Relaxed structures from a DFT study of an N vacancy near the interface of Si3N4 on the polar faces of Al0.25Ga0.75N

They can include metastable forms and reference structures, such as a clean host or a free molecule. Learned potentials proposed many of the starting structures, and made any amorphous part.

A reaction's end (Al20Ga55H22N145Si50, charge +2), relaxed in HSE06:
292
Lattice="11.4786 0 0 -0.4415 11.4701 0 -0.3003 -0.2072 23.7841" pbc="T T T"
H 7.234 10.346 0.029
N 10.196 1.198 0.477
N 0.038 6.628 0.541
N 9.172 4.405 0.683
N 6.984 1.987 0.799
N 3.83 2.717 0.839
N 0.747 3.518 0.842
N 6.081 5.029 0.759
N 10.557 9.683 0.831
N 4.306 11.084 0.789
N 8.298 7.374 0.919
N 5.234 8.047 0.914
N 2.117 8.907 0.853
N 1.632 0.42 0.968
N 3.093 5.812 0.961
N 7.459 10.428 1.009
Ga 8.734 2.503 1.244
Ga 10.132 7.861 1.332
Al 9.241 10.97 1.315
Ga 6.535 0.288 1.438
Ga 3.357 0.899 1.445
Al 0.399 1.68 1.364
Ga 5.684 3.199 1.401
Ga 10.948 4.872 1.396
Ga 7.826 5.576 1.437
Ga 1.784 7.057 1.377
Al 0.83 10.193 1.427
Ga 2.574 4.102 1.456
Al 4.756 6.274 1.451
Ga 6.978 8.635 1.539
Ga 3.893 9.333 1.501
N 9.211 10.948 3.234
N 0.344 1.77 3.279
N 8.776 2.532 3.251
N 10.951 4.859 3.307
N 10.087 7.852 3.295
N 0.846 10.087 3.339
N 6.515 0.223 3.38
N 3.48 0.971 3.392
N 5.651 3.337 3.358
N 2.564 4.07 3.403
N 7.812 5.558 3.363
N 4.814 6.342 3.374
N 1.722 7.126 3.375
N 6.933 8.625 3.448
N 3.884 9.334 3.427
Ga 1.672 0.461 3.906
Ga 10.078 1.258 3.924
Ga 6.985 2.032 3.926
Ga 9.189 4.303 3.944
Al 3.032 5.844 3.914
Ga 10.528 9.658 3.921
Ga 3.892 2.775 3.98
Ga 0.792 3.541 3.954
Al 6.075 5.072 3.973
Ga -0.045 6.62 3.981
Ga 8.312 7.352 3.966
Al 5.203 8.089 4.01
Al 2.126 8.866 3.994
Ga 7.435 10.444 3.958
Ga 4.333 11.157 4.026
N 2.985 5.865 5.849
N 1.673 0.484 5.896
N 10.068 1.255 5.878
N 6.968 1.984 5.903
N 3.879 2.781 5.926
N 0.759 3.578 5.912
N 9.233 4.325 5.901
N 6.087 5.066 5.864
N -0.048 6.579 5.936
N 8.308 7.377 5.907
N 5.175 8.146 5.894
N 2.146 8.873 5.907
N 10.509 9.669 5.885
N 7.393 10.471 5.914
N 4.352 11.15 5.98
Al 6.528 0.239 6.515
Ga 3.447 0.994 6.526
Ga 0.353 1.776 6.51
Ga 8.739 2.528 6.5
Ga 5.651 3.285 6.527
Ga 2.553 4.078 6.511
Al 10.962 4.829 6.513
Ga 7.851 5.577 6.492
Ga 4.755 6.342 6.516
Al 1.702 7.108 6.474
Ga 10.084 7.877 6.501
Ga 6.954 8.661 6.496
Al 3.886 9.388 6.503
Ga 0.808 10.166 6.512
Ga 9.174 10.948 6.502
N 6.509 0.251 8.428
N 10.968 4.831 8.42
N 7.798 5.575 8.437
N 1.703 7.115 8.377
N 10.064 7.906 8.449
N 3.912 9.363 8.405
N 3.416 1.043 8.492
N 0.373 1.76 8.48
N 8.733 2.538 8.453
N 5.611 3.317 8.496
N 2.592 4.044 8.486
N 4.801 6.347 8.493
N 6.918 8.649 8.453
N 0.808 10.217 8.537
N 9.156 10.96 8.458
Al 1.692 0.542 9.027
Ga 9.177 4.345 9.022
Ga -0.061 6.634 9.023
Ga 8.274 7.372 9.012
Al 5.2 8.119 9.038
Ga 2.16 8.867 9.027
Ga 4.291 11.173 9.041
Ga 10.06 1.271 9.07
Ga 6.959 2.031 9.078
Al 3.881 2.795 9.088
Ga 0.82 3.563 9.104
Al 6.082 5.062 9.056
Ga 3.001 5.845 9.1
Ga 10.455 9.693 9.057
Ga 7.381 10.436 9.063
N 1.644 0.548 10.942
N 8.304 7.399 10.931
N 5.166 8.133 10.946
N 10.055 1.324 11.03
N 3.879 2.795 11.004
N 9.187 4.354 10.956
N 6.1 5.035 10.965
N -0.028 6.696 10.964
N 7.383 10.438 11.036
N 4.238 11.094 10.994
N 7.025 2.014 11.062
N 0.803 3.546 11.119
N 2.929 5.904 11.066
N 2.141 8.885 11.067
N 10.443 9.761 11.094
Ga 0.793 10.205 11.216
Ga 10.959 4.911 11.524
Ga 6.438 0.21 11.589
Ga 3.429 0.995 11.643
Al 0.331 1.767 11.577
Al 8.777 2.615 11.554
Ga 5.652 3.254 11.618
Ga 7.841 5.637 11.598
Ga 4.757 6.311 11.572
Ga 10.055 7.912 11.592
Ga 6.954 8.622 11.571
Al 3.896 9.332 11.613
Al 1.645 7.154 11.705
Ga 9.078 11.064 11.693
Ga 2.589 4.1 11.78
H 3.44 1.002 13.231
H 0.372 1.496 13.172
N 6.1 0.063 13.44
N 9.006 2.942 13.363
N 10.837 5.239 13.476
N 8.098 5.763 13.521
N 4.976 6.151 13.477
N 9.968 7.847 13.492
N 6.96 8.292 13.467
N 1.357 7.362 13.592
N 3.982 8.782 13.638
N 2.956 4.295 13.668
N 9.041 -0.022 13.77
N 5.589 3.152 13.755
H 6.56 3.431 13.936
H 0.034 4.584 13.885
Si 9.19 4.562 13.94
Si 8.382 7.415 14.023
H 4.257 9.701 14.02
Si -0.238 6.898 14.142
Si 5.471 7.647 14.076
H 0.455 2.689 14.236
Si 4.555 4.679 14.225
H 1.685 1.052 14.346
H 9.329 10.915 14.271
Si 5.713 1.391 14.508
Si 8.901 1.708 14.527
Si 2.407 8.347 14.532
Si 6.978 11.176 14.481
N 0.61 3.332 15.017
Si 2.21 3.902 15.142
N 7.345 1.384 15.156
Si 1.116 10.297 15.244
N 1.718 0.619 15.272
N 10.86 10.495 15.547
N 9.255 4.245 15.596
N 10.19 1.757 15.696
N 3.398 2.708 15.698
N 8.484 7.85 15.731
N 4.754 0.455 15.802
N 5.709 7.659 15.777
N 6.633 10.178 15.799
N -0.37 6.803 15.887
Si 10.673 3.395 16.033
N 4.692 4.839 15.955
Si -0.09 0.673 16.112
Si 3.174 1.144 16.189
H 9.078 5.008 16.236
N 2.841 7.978 16.166
N 1.956 5.243 16.262
Si 7.066 8.587 16.316
Si 9.818 7.573 16.779
Si 4.444 7.897 16.838
Si 5.346 10.85 16.827
Si 4.554 3.351 16.85
H 6.467 2.089 16.974
Si 0.5 5.736 17.026
N 1.416 10.088 16.953
Si 3.444 5.397 17.086
Si -0.273 10.153 17.24
N 4.314 9.555 17.429
N -0.382 4.183 17.466
N 5.702 2.363 17.592
Si 2.606 9.129 17.604
H 6.844 6.032 17.701
N -0.14 0.288 17.825
N 2.571 1.34 17.76
N 10.345 8.887 17.83
N 9.43 6.407 17.959
N 4.113 6.664 18.011
N 7.104 8.766 18.027
N 6.873 0.126 18.066
N 3.494 3.987 18.053
H 2.168 0.554 18.245
N 0.635 6.728 18.462
H 8.713 2.133 18.631
Si 7.954 5.972 18.667
Si 2.696 2.709 18.799
Si 7.39 10.356 18.767
N 9.676 2.191 18.943
Si 10.079 3.873 18.908
Si 5.892 1.276 19.043
N 8.377 4.407 19.213
Si 10.379 0.675 19.284
Si 10.596 6.492 19.251
N 2.165 8.798 19.279
N 9.008 10.66 19.358
Si 10.124 9.274 19.531
Si 6.527 8.111 19.599
Si 4.309 6.249 19.729
N 4.993 -0.107 19.825
N 1.348 3.003 19.842
Si 1.626 7.221 19.84
N 3.892 2.236 19.916
N 10.963 4.948 19.933
N 5.448 4.874 20.04
N 7.52 6.84 20.111
N 6.431 2.461 20.247
N 2.592 5.824 20.156
N 9.916 7.749 20.192
N 4.923 7.908 20.161
N 6.667 9.738 20.197
Si 7.125 4.038 20.314
N 2.16 0.297 20.36
Si 1.152 4.628 20.491
N -0.004 9.876 20.459
Si 1.743 10.038 20.487
Si 4.919 3.334 20.622
Si 3.794 0.701 20.668
Si 4.807 9.717 20.692
Si 1.147 1.576 20.921
N 11.007 0.922 20.993
H -0.362 10.702 20.957
Si 8.709 7.347 21.342
N 0.711 7.334 21.421
H 0.168 8.194 21.369
N 3.161 9.88 21.566
Si 7.286 10.074 21.797
N 8.392 0.26 22.018
N 7.35 4.316 22.045
N 0.783 4.805 22.195
N 9.558 6.002 22.217
N 8.223 8.722 22.187
H 7.581 0.814 22.314
N 4.082 0.938 22.337
N 4.499 3.629 22.259
N 5.552 10.144 22.281
Si 9.817 1.243 22.392
N 1.672 2.275 22.406
N 10.11 3.017 22.383
H 5.451 6.127 22.381
Si -0.16 6.214 22.514
Si 8.96 4.388 22.699
Si 5.757 4.742 22.791
Si 4.071 10.83 22.833
Si 3.423 2.403 22.909
Si 0.368 3.329 22.906
H 1.889 8.689 23.618
H 10.211 9.457 23.593
H 7.944 7.337 23.694
H 4.959 7.893 23.679
